Relaxed structures: Ti6FeGe2

One point defect at a time was put into Ti6FeGe2: Ti vacancy (13-fold site); Ge vacancy; Fe-on-Ge antisite. The perfect cell has 27 atoms. Its lattice was held, and the atoms relaxed.

Ti6FeGe2 (P-62m), relaxed in PBEsol:
{"group": "P-62m", "cell": {"a": 7.13, "c": 3.111}, "sites": [["Fe", "1a", 0, 0, 0], ["Ge", "2d", "1/3", "2/3", 0.5], ["Ti", "3f", 0, 0.6003, 0], ["Ti", "3g", 0, 0.2514, 0.5]]}

Ti6FeGe2 (P-62m), relaxed in r2SCAN:
{"group": "P-62m", "cell": {"a": 7.201, "c": 3.122}, "sites": [["Fe", "1a", 0, 0, 0], ["Ge", "2d", "1/3", "2/3", 0.5], ["Ti", "3f", 0, 0.3996, 0], ["Ti", "3g", 0, 0.7496, 0.5]]}

A neutral Ti vacancy (13-fold site) in Ti6FeGe2 (P-62m), 27-atom cell, relaxed in PBEsol:
{"group": "Amm2", "cell": {"a": 9.333, "b": 12.349, "c": 7.13}, "sites": [["Fe", "2a", 0, 0, 0.9871], ["Fe", "4c", 0.3279, 0, 0.9998], ["Ge", "4e", 0.5, 0.1682, 0.5022], ["Ge", "8f", 0.1552, 0.1611, 0.4978], ["Ti", "2b", 0.5, 0, 0.7493], ["Ti", "4c", 0.1685, 0, 0.7484], ["Ti", "4c", 0.3384, 0, 0.4017], ["Ti", "4d", 0, 0.1972, 0.806], ["Ti", "4e", 0.5, 0.1244, 0.1255], ["Ti", "8f", 0.1658, 0.1262, 0.1256], ["Ti", "8f", 0.3253, 0.2018, 0.8007]]}

A neutral Ti vacancy (13-fold site) in Ti6FeGe2 (P-62m), 27-atom cell, relaxed in r2SCAN:
{"group": "Amm2", "cell": {"a": 9.366, "b": 12.472, "c": 7.201}, "sites": [["Fe", "2a", 0, 0, 0.9865], ["Fe", "4c", 0.328, 0, 0.9989], ["Ge", "4e", 0.5, 0.1687, 0.503], ["Ge", "8f", 0.1545, 0.1613, 0.4977], ["Ti", "2b", 0.5, 0, 0.7496], ["Ti", "4c", 0.1697, 0, 0.7487], ["Ti", "4c", 0.3397, 0, 0.4023], ["Ti", "4d", 0, 0.1969, 0.8058], ["Ti", "4e", 0.5, 0.1239, 0.126], ["Ti", "8f", 0.1657, 0.1253, 0.1251], ["Ti", "8f", 0.3241, 0.2017, 0.8008]]}

A neutral Ge vacancy in Ti6FeGe2 (P-62m), 27-atom cell, relaxed in PBEsol:
{"group": "P-6", "cell": {"a": 7.13, "c": 9.333}, "sites": [["Fe", "1b", 0, 0, 0.5], ["Fe", "2g", 0, 0, 0.1637], ["Ge", "1e", "2/3", "1/3", 0], ["Ge", "2h", "1/3", "2/3", 0.3292], ["Ge", "2i", "2/3", "1/3", 0.3302], ["Ti", "3j", 0.2537, 0.2509, 0], ["Ti", "3k", 0.4006, 0.0015, 0.5], ["Ti", "6l", 0.0015, 0.7497, 0.3312], ["Ti", "6l", 0.0054, 0.4032, 0.1638]]}

A neutral Ge vacancy in Ti6FeGe2 (P-62m), 27-atom cell, relaxed in r2SCAN:
{"group": "P-6", "cell": {"a": 7.201, "c": 9.366}, "sites": [["Fe", "1b", 0, 0, 0.5], ["Fe", "2g", 0, 0, 0.1657], ["Ge", "1e", "2/3", "1/3", 0], ["Ge", "2h", "1/3", "2/3", 0.33], ["Ge", "2i", "2/3", "1/3", 0.3284], ["Ti", "3j", 0.2521, 0.2458, 0], ["Ti", "3k", 0.4014, 0.0038, 0.5], ["Ti", "6l", 0.0015, 0.75, 0.3311], ["Ti", "6l", 0.0086, 0.4057, 0.1632]]}

A neutral Fe-on-Ge antisite in Ti6FeGe2 (P-62m), 27-atom cell, spin-polarized, relaxed in PBEsol:
{"group": "P-6", "cell": {"a": 7.13, "c": 9.333}, "sites": [["Fe", "1b", 0, 0, 0.5], ["Fe", "1c", "1/3", "2/3", 0], ["Fe", "2g", 0, 0, 0.1706], ["Ge", "1e", "2/3", "1/3", 0], ["Ge", "2h", "1/3", "2/3", 0.3316], ["Ge", "2i", "2/3", "1/3", 0.3266], ["Ti", "3j", 0.2497, 0.2449, 0], ["Ti", "3k", 0.4028, 0.0004, 0.5], ["Ti", "6l", 0.0141, 0.41, 0.1575], ["Ti", "6l", 0.2528, 0.2505, 0.3348]]}
